Relaxed structures from a DFT study of SiOH adsorbed on Mo(321)

They can include metastable forms and reference structures, such as a clean host or a free molecule. Learned potentials proposed many of the starting structures, and made any amorphous part.

A slab (HMo66OSi), relaxed in rev-vdW-DF2 with the first 30 atoms held:
69
Lattice="9.9571 0 0 -1.9914 11.1768 0 0 0 25" pbc="T T F"
Mo 0 0 6
Mo 7.966 1.863 6
Mo 5.974 3.726 6
Mo 3.983 5.588 6
Mo 1.991 7.451 6
Mo 0 9.314 6
Mo 2.987 0.532 6.841
Mo 0.996 2.395 6.841
Mo 8.961 4.258 6.841
Mo 6.97 6.121 6.841
Mo 4.978 7.983 6.841
Mo 2.987 9.846 6.841
Mo 5.974 1.065 7.683
Mo 3.983 2.927 7.683
Mo 1.991 4.79 7.683
Mo 0 6.653 7.683
Mo 7.966 8.516 7.683
Mo 5.974 10.379 7.683
Mo 8.961 1.597 8.525
Mo 6.97 3.46 8.525
Mo 4.978 5.322 8.525
Mo 2.987 7.185 8.525
Mo 0.996 9.048 8.525
Mo -0.996 10.911 8.525
Mo 3.983 0.266 9.366
Mo 1.991 2.129 9.366
Mo 0 3.992 9.366
Mo 7.966 5.854 9.366
Mo 5.974 7.717 9.366
Mo 3.983 9.58 9.366
Mo 6.981 0.788 10.188
Mo 4.999 2.653 10.215
Mo 3.007 4.522 10.212
Mo 1.015 6.378 10.216
Mo -0.976 8.24 10.227
Mo 6.993 10.099 10.22
Mo 0.042 1.303 11.056
Mo 8.01 3.169 11.071
Mo 6.017 5.037 11.066
Mo 4.024 6.895 11.071
Mo 2.033 8.755 11.07
Mo 0.042 10.619 11.074
Mo 3.042 1.859 11.887
Mo 1.032 3.701 11.921
Mo -0.953 5.549 11.918
Mo 7.008 7.423 11.918
Mo 5.02 9.277 11.907
Mo 3.007 11.157 11.902
Mo 7.935 0.531 12.685
Mo 5.986 2.406 12.75
Mo 4.003 4.256 12.774
Mo 2.028 6.115 12.768
Mo 0.033 7.961 12.787
Mo 7.999 9.818 12.818
Mo 1.023 1.07 13.519
Mo 6.944 4.792 13.486
Mo 4.956 6.679 13.5
Mo 2.99 8.537 13.492
Mo 0.995 10.378 13.482
Mo 8.925 2.92 13.562
Mo 3.974 1.599 14.214
Mo 1.975 3.458 14.23
Mo -0.019 5.287 14.231
Mo 7.93 7.145 14.244
Mo 3.945 10.934 14.199
Mo 6.041 8.996 14.312
Si 9.086 0.286 14.85
O 6.502 10.406 16.13
H 7.179 10.079 16.756

A slab (HMo66OSi), relaxed in rev-vdW-DF2 with the first 30 atoms held:
69
Lattice="9.9571 0 0 -1.9914 11.1768 0 0 0 25" pbc="T T F"
Mo 0 0 6
Mo 7.966 1.863 6
Mo 5.974 3.726 6
Mo 3.983 5.588 6
Mo 1.991 7.451 6
Mo 0 9.314 6
Mo 2.987 0.532 6.841
Mo 0.996 2.395 6.841
Mo 8.961 4.258 6.841
Mo 6.97 6.121 6.841
Mo 4.978 7.983 6.841
Mo 2.987 9.846 6.841
Mo 5.974 1.065 7.683
Mo 3.983 2.927 7.683
Mo 1.991 4.79 7.683
Mo 0 6.653 7.683
Mo 7.966 8.516 7.683
Mo 5.974 10.379 7.683
Mo 8.961 1.597 8.525
Mo 6.97 3.46 8.525
Mo 4.978 5.322 8.525
Mo 2.987 7.185 8.525
Mo 0.996 9.048 8.525
Mo -0.996 10.911 8.525
Mo 3.983 0.266 9.366
Mo 1.991 2.129 9.366
Mo 0 3.992 9.366
Mo 7.966 5.854 9.366
Mo 5.974 7.717 9.366
Mo 3.983 9.58 9.366
Mo 6.989 0.786 10.218
Mo 4.995 2.659 10.212
Mo 3.005 4.518 10.22
Mo 1.011 6.383 10.234
Mo -0.971 8.235 10.216
Mo 6.982 10.105 10.191
Mo 0.04 1.313 11.066
Mo 8.006 3.173 11.063
Mo 6.01 5.033 11.072
Mo 4.024 6.893 11.072
Mo 2.03 8.756 11.077
Mo 0.043 10.613 11.057
Mo 3.025 1.833 11.918
Mo 1.029 3.694 11.918
Mo -0.956 5.561 11.916
Mo 7.011 7.423 11.903
Mo 5.002 9.295 11.904
Mo 3.04 11.169 11.885
Mo 7.943 9.854 12.682
Mo 7.971 0.544 12.754
Mo 5.991 2.401 12.773
Mo 3.993 4.253 12.773
Mo 2.025 6.102 12.791
Mo 0.05 7.962 12.859
Mo 0.964 1.054 13.528
Mo 8.934 2.933 13.485
Mo 6.915 4.773 13.482
Mo 4.97 6.686 13.497
Mo 2.998 8.53 13.492
Mo 0.989 10.386 13.51
Mo 3.953 1.577 14.229
Mo 1.97 3.425 14.227
Mo -0.043 5.284 14.239
Mo 7.957 7.155 14.241
Mo 6.02 9.064 14.242
Mo 3.971 10.897 14.204
Si -0.949 9.478 14.941
O -1 9.732 16.592
H -0.309 10.326 16.935

A slab (HMo66OSi), relaxed in rev-vdW-DF2 with the first 30 atoms held:
69
Lattice="9.9571 0 0 -1.9914 11.1768 0 0 0 25" pbc="T T F"
Mo 0 0 6
Mo 7.966 1.863 6
Mo 5.974 3.726 6
Mo 3.983 5.588 6
Mo 1.991 7.451 6
Mo 0 9.314 6
Mo 2.987 0.532 6.841
Mo 0.996 2.395 6.841
Mo 8.961 4.258 6.841
Mo 6.97 6.121 6.841
Mo 4.978 7.983 6.841
Mo 2.987 9.846 6.841
Mo 5.974 1.065 7.683
Mo 3.983 2.927 7.683
Mo 1.991 4.79 7.683
Mo 0 6.653 7.683
Mo 7.966 8.516 7.683
Mo 5.974 10.379 7.683
Mo 8.961 1.597 8.525
Mo 6.97 3.46 8.525
Mo 4.978 5.322 8.525
Mo 2.987 7.185 8.525
Mo 0.996 9.048 8.525
Mo -0.996 10.911 8.525
Mo 3.983 0.266 9.366
Mo 1.991 2.129 9.366
Mo 0 3.992 9.366
Mo 7.966 5.854 9.366
Mo 5.974 7.717 9.366
Mo 3.983 9.58 9.366
Mo 6.985 0.795 10.234
Mo 5.002 2.647 10.216
Mo 2.999 4.517 10.191
Mo 1.015 6.375 10.218
Mo -0.979 8.248 10.212
Mo 6.987 10.106 10.22
Mo 0.04 1.304 11.071
Mo 8.004 3.168 11.076
Mo 6.018 5.026 11.058
Mo 4.024 6.902 11.067
Mo 2.032 8.762 11.064
Mo 0.035 10.621 11.072
Mo 3.027 1.836 11.901
Mo 1.02 3.707 11.901
Mo -0.941 5.581 11.884
Mo 7.008 7.422 11.919
Mo 5.011 9.282 11.918
Mo 3.026 11.15 11.916
Mo 3.962 4.267 12.683
Mo 7.998 0.514 12.791
Mo 1.996 6.131 12.756
Mo 0.014 7.989 12.775
Mo 7.974 9.841 12.773
Mo 6.025 2.375 12.859
Mo 0.987 1.097 13.498
Mo 8.973 2.942 13.491
Mo 6.965 4.798 13.507
Mo 4.946 6.641 13.53
Mo 2.958 8.521 13.485
Mo 0.939 10.363 13.482
Mo 3.97 1.573 14.24
Mo 2.038 3.472 14.241
Mo -0.005 5.305 14.204
Mo 7.937 7.164 14.229
Mo 5.951 9.016 14.225
Mo 3.935 10.876 14.239
Si 5.031 3.894 14.947
O 5.093 4.255 16.579
H 4.537 3.701 17.154

A slab (HMo66OSi), relaxed in rev-vdW-DF2 with the first 30 atoms held:
69
Lattice="9.9571 0 0 -1.9914 11.1768 0 0 0 25" pbc="T T F"
Mo 0 0 6
Mo 7.966 1.863 6
Mo 5.974 3.726 6
Mo 3.983 5.588 6
Mo 1.991 7.451 6
Mo 0 9.314 6
Mo 2.987 0.532 6.841
Mo 0.996 2.395 6.841
Mo 8.961 4.258 6.841
Mo 6.97 6.121 6.841
Mo 4.978 7.983 6.841
Mo 2.987 9.846 6.841
Mo 5.974 1.065 7.683
Mo 3.983 2.927 7.683
Mo 1.991 4.79 7.683
Mo 0 6.653 7.683
Mo 7.966 8.516 7.683
Mo 5.974 10.379 7.683
Mo 8.961 1.597 8.525
Mo 6.97 3.46 8.525
Mo 4.978 5.322 8.525
Mo 2.987 7.185 8.525
Mo 0.996 9.048 8.525
Mo -0.996 10.911 8.525
Mo 3.983 0.266 9.366
Mo 1.991 2.129 9.366
Mo 0 3.992 9.366
Mo 7.966 5.854 9.366
Mo 5.974 7.717 9.366
Mo 3.983 9.58 9.366
Mo 6.99 0.787 10.223
Mo 4.999 2.651 10.23
Mo 3.012 4.508 10.202
Mo 0.999 6.383 10.173
Mo -0.98 8.246 10.218
Mo 6.985 10.111 10.218
Mo 0.042 1.31 11.081
Mo 8.01 3.167 11.072
Mo 6.014 5.032 11.07
Mo 4.022 6.906 11.063
Mo 2.031 8.767 11.061
Mo 0.041 10.626 11.073
Mo 3.026 1.842 11.919
Mo 1.037 3.699 11.898
Mo -0.973 5.574 11.885
Mo 7.025 7.431 11.889
Mo 5.016 9.272 11.929
Mo 3.025 11.13 11.927
Mo 1.964 6.124 12.602
Mo 7.985 0.525 12.777
Mo 6.004 2.378 12.788
Mo 4.028 4.236 12.797
Mo 0.009 7.994 12.753
Mo 7.977 9.848 12.781
Mo 0.963 1.091 13.49
Mo 8.962 2.965 13.5
Mo 6.978 4.797 13.489
Mo 4.969 6.645 13.517
Mo 0.967 10.394 13.484
Mo 2.93 8.513 13.624
Mo 3.946 1.584 14.233
Mo 0.04 5.335 14.236
Mo 7.973 7.153 14.209
Mo 5.971 9.015 14.231
Mo 3.974 10.877 14.229
Mo 2.02 3.533 14.274
Si 2.879 5.972 14.927
O 2.51 7.547 15.71
H 1.557 7.672 15.908
